Relaxed structures: La0.5Y0.5Al0.25Sc0.75O3/K0.5Ag0.5NbO3 on LaAl0.75Sc0.25O3(001)

Each layer is strained to the substrate's lattice, and an alloy is one ordered cell. In a superlattice, the layers' middles were held while the interfaces relaxed.

Bulk La0.5Y0.5Al0.25Sc0.75O3, strained in its (001) plane, started from a⁻a⁻c⁺ tilts (La0.5Y0.5Al0.25Sc0.75O3), relaxed in r2SCAN:
{"group": "P-1", "cell": {"a": 5.455, "b": 5.455, "c": 8.062, "alpha": 90.39, "beta": 90.63, "gamma": 90.0}, "sites": [["Al", "1a", 0, 0, 0], ["La", "2i", 0.4893, 0.9617, 0.2458], ["O", "2i", 0.0822, 0.9567, 0.762], ["O", "2i", 0.1906, 0.6906, 0.4292], ["O", "2i", 0.1914, 0.7132, 0.0505], ["O", "2i", 0.2744, 0.2026, 0.0431], ["O", "2i", 0.3068, 0.1923, 0.4525], ["O", "2i", 0.3892, 0.4886, 0.7516], ["Sc", "1b", 0, 0, 0.5], ["Sc", "1e", 0.5, 0.5, 0], ["Sc", "1h", 0.5, 0.5, 0.5], ["Y", "2i", 0.0127, 0.4519, 0.2353]]}

Bulk La0.5Y0.5Al0.25Sc0.75O3, strained in its (001) plane, started from a⁻a⁻c⁻ tilts (La0.5Y0.5Al0.25Sc0.75O3), relaxed in r2SCAN:
{"group": "P-1", "cell": {"a": 5.455, "b": 5.455, "c": 8.062, "alpha": 90.38, "beta": 90.63, "gamma": 90.0}, "sites": [["Al", "1a", 0, 0, 0], ["La", "2i", 0.4892, 0.9618, 0.2458], ["O", "2i", 0.0821, 0.9567, 0.762], ["O", "2i", 0.1905, 0.6904, 0.4293], ["O", "2i", 0.1914, 0.7131, 0.0505], ["O", "2i", 0.2745, 0.2026, 0.0431], ["O", "2i", 0.3069, 0.1922, 0.4526], ["O", "2i", 0.3893, 0.4887, 0.7516], ["Sc", "1b", 0, 0, 0.5], ["Sc", "1e", 0.5, 0.5, 0], ["Sc", "1h", 0.5, 0.5, 0.5], ["Y", "2i", 0.0126, 0.452, 0.2352]]}

Bulk K0.5Ag0.5NbO3, strained in its (001) plane, started from a⁻a⁻c⁺ tilts (K0.5Ag0.5NbO3), relaxed in r2SCAN:
{"group": "Cmcm", "cell": {"a": 7.715, "b": 7.715, "c": 8.051}, "sites": [["Ag", "4c", 0, 0.4944, 0.75], ["K", "4c", 0, 0.008, 0.25], ["Nb", "8d", 0.25, 0.25, 0], ["O", "8e", 0.214, 0, 0], ["O", "8f", 0, 0.2857, 0.0291], ["O", "8g", 0.2233, 0.2572, 0.75]]}

Bulk K0.5Ag0.5NbO3, strained in its (001) plane, started from a⁻a⁻c⁻ tilts (K0.5Ag0.5NbO3), relaxed in r2SCAN:
{"group": "P2/c", "cell": {"a": 5.455, "b": 5.455, "c": 8.078, "beta": 90.02}, "sites": [["Ag", "2f", 0.5, 0.0001, 0.75], ["K", "2e", 0, 0.5, 0.25], ["Nb", "2a", 0, 0, 0], ["Nb", "2b", 0.5, 0.5, 0], ["O", "2e", 0, 0.0001, 0.25], ["O", "2f", 0.5, 0.4998, 0.25], ["O", "4g", 0.2106, 0.2894, 0.9999], ["O", "4g", 0.2907, 0.2093, 0.5001]]}

A superlattice of the two layers (6 Ag, 3 Al, 5 K, 7 La, 11 Nb, 72 O, 10 Sc and 6 Y atoms), relaxed in r2SCAN:
120
Lattice="5.455 0 0 0 5.455 0 0.2876 -0.1762 48.3409" pbc="T T T"
O 3.81 1.008 -0.004
Sc 2.729 2.753 0.045
Nb 5.417 0.039 0.105
O 4.471 3.787 0.213
O 0.184 0.21 2.004
Ag 5.454 2.67 2.002
K 2.774 5.353 2.025
O 2.43 2.627 2.107
O 4.277 3.924 3.777
O 3.92 1.194 4.002
Nb 2.674 2.666 4.003
O 1.576 4.33 4.066
Nb 5.446 5.383 4.105
O 1.147 1.566 4.344
O 5.322 5.252 6.048
K 2.688 0.041 6.055
Ag 5.376 2.721 6.06
O 2.924 2.838 6.074
O 1.169 1.559 7.817
Nb 5.455 0 8.051
O 3.895 1.167 8.051
Nb 2.728 2.728 8.051
O 1.56 4.288 8.051
O 4.286 3.896 8.285
O 0.107 0.185 10.064
O 2.543 2.621 10.064
Ag 5.486 2.697 10.064
K 2.771 5.411 10.064
O 4.286 3.896 11.842
Nb 5.455 0 12.076
O 3.895 1.167 12.076
Nb 2.728 2.728 12.076
O 1.56 4.288 12.076
O 1.169 1.559 12.311
K 2.684 0.044 14.089
O 2.912 2.834 14.089
Ag 5.424 2.758 14.089
O 5.348 5.27 14.089
O 1.179 1.535 15.848
Nb 5.46 0.052 16.122
O 3.869 1.143 16.108
Nb 2.756 2.765 16.067
O 1.53 4.246 16.101
O 4.279 3.881 16.343
K 2.756 -0.049 18.095
O 0.116 0.195 18.106
O 2.506 2.609 18.117
Ag 5.539 2.678 18.087
O 4.382 3.798 19.775
Nb 2.783 2.763 20.078
Nb 5.44 0.015 20.184
O 3.814 1.034 20.163
O 1.656 4.32 20.257
O 1.222 1.48 20.451
O 3.053 2.844 22.029
O 5.199 5.212 22.08
La 2.671 0.094 22.315
Ag 5.452 2.777 22.368
O 1.178 1.434 23.803
O 1.572 4.377 24.034
Sc 2.747 2.714 24.135
Al 5.523 -0.03 24.258
O 4.012 1.087 24.357
O 4.387 3.956 24.591
Y 5.487 2.52 25.991
O 0.421 0.273 26.121
O 2.233 2.704 26.156
La 2.837 5.254 26.16
O 4.507 3.707 27.597
O 3.78 0.952 27.927
Sc 5.516 -0.019 28.212
Sc 2.813 2.691 28.195
O 1.749 4.369 28.53
O 1.113 1.655 28.774
La 2.756 0.157 30.227
O 3.418 2.637 30.222
Y 5.615 2.936 30.329
O 5.106 5.163 30.308
O 1.15 1.5 31.81
O 1.604 4.284 31.87
Al 5.566 -0.068 32.217
Sc 2.838 2.66 32.217
O 4.072 1.035 32.565
O 4.526 3.82 32.625
O 0.58 0.156 34.136
Y 5.517 2.385 34.114
O 2.256 2.709 34.22
La 2.918 5.165 34.199
O 4.564 3.676 35.678
O 3.932 0.957 35.865
Sc 5.61 -0.095 36.248
Sc 2.882 2.633 36.248
O 1.832 4.308 36.631
O 1.201 1.589 36.819
La 2.846 0.1 38.297
O 3.509 2.557 38.276
Y 0.247 2.881 38.382
O 5.185 5.11 38.36
O 1.237 1.446 39.859
O 1.689 4.228 39.923
Al 5.648 -0.121 40.251
Sc 2.929 2.604 40.256
O 4.159 0.982 40.6
O 4.611 3.766 40.664
O 0.653 0.1 42.148
Y 5.615 2.334 42.132
O 2.35 2.64 42.243
La 2.996 5.108 42.219
O 4.663 3.601 43.707
O 4.002 0.888 43.905
Sc 5.7 -0.153 44.216
Sc 2.963 2.582 44.26
O 1.932 4.272 44.557
O 1.27 1.542 44.799
La 2.941 0.056 46.24
O 3.552 2.546 46.286
Y 0.288 2.821 46.342
O 5.304 5.032 46.298
O 1.368 1.375 47.799
O 1.808 4.149 47.912
